Relaxed surfaces of MoGeO4 (P-1)

Miller indices refer to the conventional cell with roughly a = 4.5 Å, b = 5.5 Å, c = 4.9 Å, alpha = 86.5°, beta = 91.5°, gamma = 92.0°. A slab's termination, or an adsorbate's site, needn't be the most stable one. Unless it was free, the lattice is the bulk crystal's, which may come from another functional.

A (110) slab (8 Ge, 8 Mo and 32 O atoms), relaxed in r2SCAN:
48
Lattice="4.8739 0 0 0.4547 7.2083 0 0 0 29.3494" pbc="T T F"
O 4.21 6.4 6.945
O 1.182 0.337 8.055
Ge 4.78 3.205 8.488
Mo 4.723 6.672 8.505
O 3.767 1.346 8.823
O 0.903 4.938 8.778
O 1.489 2.646 9.393
Mo 2.155 0.638 9.507
O 3.19 5.923 9.583
Ge 2.213 4.33 9.878
O 3.848 3.602 10.349
O 0.881 7.145 10.431
O 2.912 0.91 11.409
O 1.482 4.54 11.476
Ge 4.562 0.184 12.051
Mo 4.513 3.827 12.242
O 4.099 5.753 12.179
O 0.493 1.904 12.269
O 1.674 6.81 12.993
Ge 2.058 1.3 13.082
O 2.942 2.966 13.094
Mo 2.548 4.909 13.119
O 3.682 0.59 13.799
O 0.676 4.173 13.869
O 1.405 1.555 14.829
O 3.272 5.138 14.899
Mo 4.407 0.819 15.579
O 4.013 2.761 15.604
Ge 4.897 4.428 15.616
O 0.861 6.126 15.705
O 1.587 3.824 16.429
Mo 2.442 1.9 16.456
O 3.31 7.183 16.519
Ge 2.393 5.544 16.647
O 0.598 1.187 17.222
O 4.043 4.817 17.289
O 3.106 2.126 18.349
O 1.654 5.79 18.267
Ge 4.742 1.397 18.82
O 4.219 7.013 19.115
Mo 4.8 5.09 19.191
O 0.591 3.082 19.305
O 1.178 0.79 19.92
O 3.188 4.381 19.875
Ge 2.174 2.523 20.211
Mo 2.686 6.264 20.193
O 0.899 5.391 20.642
O 3.199 6.536 21.753

A (-221) slab (14 Ge, 14 Mo and 56 O atoms), relaxed in r2SCAN:
84
Lattice="6.9839 0 0 -3.131 10.1735 0 0 0 27.8948" pbc="T T F"
O 3.925 4.245 7.433
O 2.073 2.138 7.525
O 4.914 2.133 8.489
Ge -0.403 3.215 8.589
Mo 3.119 3.277 8.567
O 0.432 10.115 8.573
Mo 2.141 0.871 9.028
O 0.182 1.343 8.991
O 2.231 6.633 9.045
O 2.954 9.099 8.994
Ge 5.462 0.525 9.082
O 1.561 4.12 9.168
O 3.748 4.654 10.23
O -2.169 7.05 10.295
O 2.713 2.094 10.376
Mo 2.863 7.71 10.464
O -1.35 9.552 10.515
O -0.87 3.564 10.614
Mo 2.025 5.529 10.58
Ge -1.603 5.227 10.724
O 0.047 6.152 10.666
O 5.111 0.944 10.799
Ge -0.573 7.915 10.826
O 1.122 8.584 10.962
O 0.711 1.448 12.032
O 3.456 9.198 12.012
Mo 5.843 2.116 12.229
Ge 2.421 2.359 12.239
O 1.679 4.031 12.154
O 2.596 6.676 12.181
Ge -1.834 9.853 12.329
Mo 1.764 10.062 12.437
O 3.023 0.556 12.545
O 5.072 5.557 12.462
O 4.149 3.023 12.582
O -1.047 8.138 12.56
O -0.517 3.566 13.651
O 0.581 6.006 13.785
O 5.591 1.051 13.883
O 1.524 8.611 13.924
Ge 1.206 4.197 14.031
Mo 4.756 4.449 14.045
Mo -1.264 6.664 13.997
Ge 2.286 6.917 14.011
O 1.968 2.503 14.118
O -2.099 10.063 14.159
O 2.911 5.108 14.257
O 4.009 7.548 14.391
O 3.6 0.384 15.497
O 4.54 2.976 15.482
O -0.656 8.09 15.459
Mo 1.728 1.051 15.605
O -1.58 5.557 15.58
Ge 5.327 1.26 15.712
Ge 1.071 8.754 15.803
Mo -2.351 8.998 15.812
O 0.897 4.438 15.86
O 1.813 7.082 15.887
O 0.036 1.916 16.029
O 2.781 9.666 16.009
O 2.371 2.53 17.08
Ge 4.065 3.199 17.216
O -1.619 10.169 17.242
Ge 5.096 5.886 17.317
O 3.445 4.961 17.376
O 4.363 7.549 17.428
O 4.842 1.561 17.526
Mo 1.468 5.585 17.461
Mo 0.629 3.404 17.578
O 5.662 4.064 17.747
O 0.78 9.02 17.665
O -0.256 6.459 17.813
O 1.931 6.994 18.873
Mo 4.483 0.069 19.014
Ge 1.161 0.414 18.959
O 0.538 2.014 19.047
O 1.262 4.479 18.997
O 3.31 9.77 19.051
O 3.062 0.999 19.469
Mo 0.374 7.836 19.476
Ge 3.895 7.897 19.453
O -1.42 8.981 19.552
O 1.42 8.975 20.517
O -0.432 6.87 20.611

A (1-10) slab (8 Ge, 8 Mo and 32 O atoms), relaxed in r2SCAN:
48
Lattice="4.8739 0 0 0.2139 6.9806 0 0 0 29.924" pbc="T T F"
O 4.94 3.72 6.841
Ge 1.412 0.073 8.286
O 2.259 2.754 8.372
Mo 0.634 3.64 8.404
O 1.459 5.332 8.711
O 4.839 1.897 9.179
O 2.78 0.304 9.628
O 4.058 4.326 9.682
Mo 3.213 2.364 9.967
Ge 3.807 5.905 10.466
O 1.769 2.904 10.978
O 0.428 6.553 10.997
O 2.712 5.422 11.759
O 4.177 2.078 11.932
Ge 0.862 2.775 12.626
O 1.749 1.034 12.783
O 0.164 4.5 12.77
Mo 1.187 6.192 12.803
O 2.47 3.337 13.52
Ge 3.362 1.612 13.579
O 4.218 6.833 13.593
Mo 3.182 5.156 13.71
O 4.917 2.313 14.32
O 1.591 5.847 14.693
O 2.467 1.36 15.231
O 4.015 4.894 15.604
Mo 0.876 2.051 16.214
O 4.714 0.374 16.331
Ge 0.697 5.595 16.345
O 1.588 3.87 16.404
Mo 2.871 1.015 17.121
O 2.309 6.173 17.141
O 3.894 2.707 17.154
Ge 3.196 4.432 17.298
O 4.755 5.129 17.992
O 1.346 1.785 18.165
O 3.63 0.654 18.927
O 2.289 4.303 18.946
Ge 0.251 1.302 19.458
Mo 0.845 4.843 19.957
O 4.874 2.881 20.242
O 1.278 6.903 20.296
O 4.093 5.31 20.745
O 2.599 1.875 21.213
Mo 3.424 3.566 21.52
Ge 2.432 0.153 21.638
O 1.799 4.453 21.552
O 3.992 3.487 23.083

A (100) slab (6 Ge, 6 Mo and 24 O atoms), relaxed in r2SCAN:
36
Lattice="4.8739 0 0 0.3343 5.4525 0 0 0 28.1346" pbc="T T F"
Ge 1.426 3.492 7.317
O 2.813 0.683 8.277
O 3.126 3.548 8.318
O 0.752 2.218 8.451
O 0.715 4.868 8.514
Mo 1.385 0.787 9.412
Mo 3.756 4.661 9.532
O 4.386 0.667 10.526
O 2.179 4.688 10.708
O 2.161 2.038 10.78
O 4.627 3.328 10.833
Ge 3.785 1.879 11.765
Ge 1.314 3.409 11.828
O 2.894 0.632 12.828
O 0.465 1.974 12.786
O 2.92 3.278 12.832
O 0.626 4.678 13.004
Mo 1.319 0.529 14.052
Mo 3.649 4.627 14.082
O 4.341 0.478 15.131
O 2.048 1.878 15.303
O 4.502 3.182 15.349
O 2.074 4.524 15.307
Ge 3.653 1.747 16.306
Ge 1.182 3.277 16.37
O 0.34 1.828 17.302
O 2.788 0.468 17.427
O 2.806 3.118 17.355
O 0.581 4.489 17.609
Mo 1.212 0.495 18.603
Mo 3.582 4.369 18.722
O 4.253 0.288 19.621
O 4.216 2.938 19.684
O 1.841 1.608 19.817
O 2.155 4.473 19.857
Ge 3.542 1.664 20.817
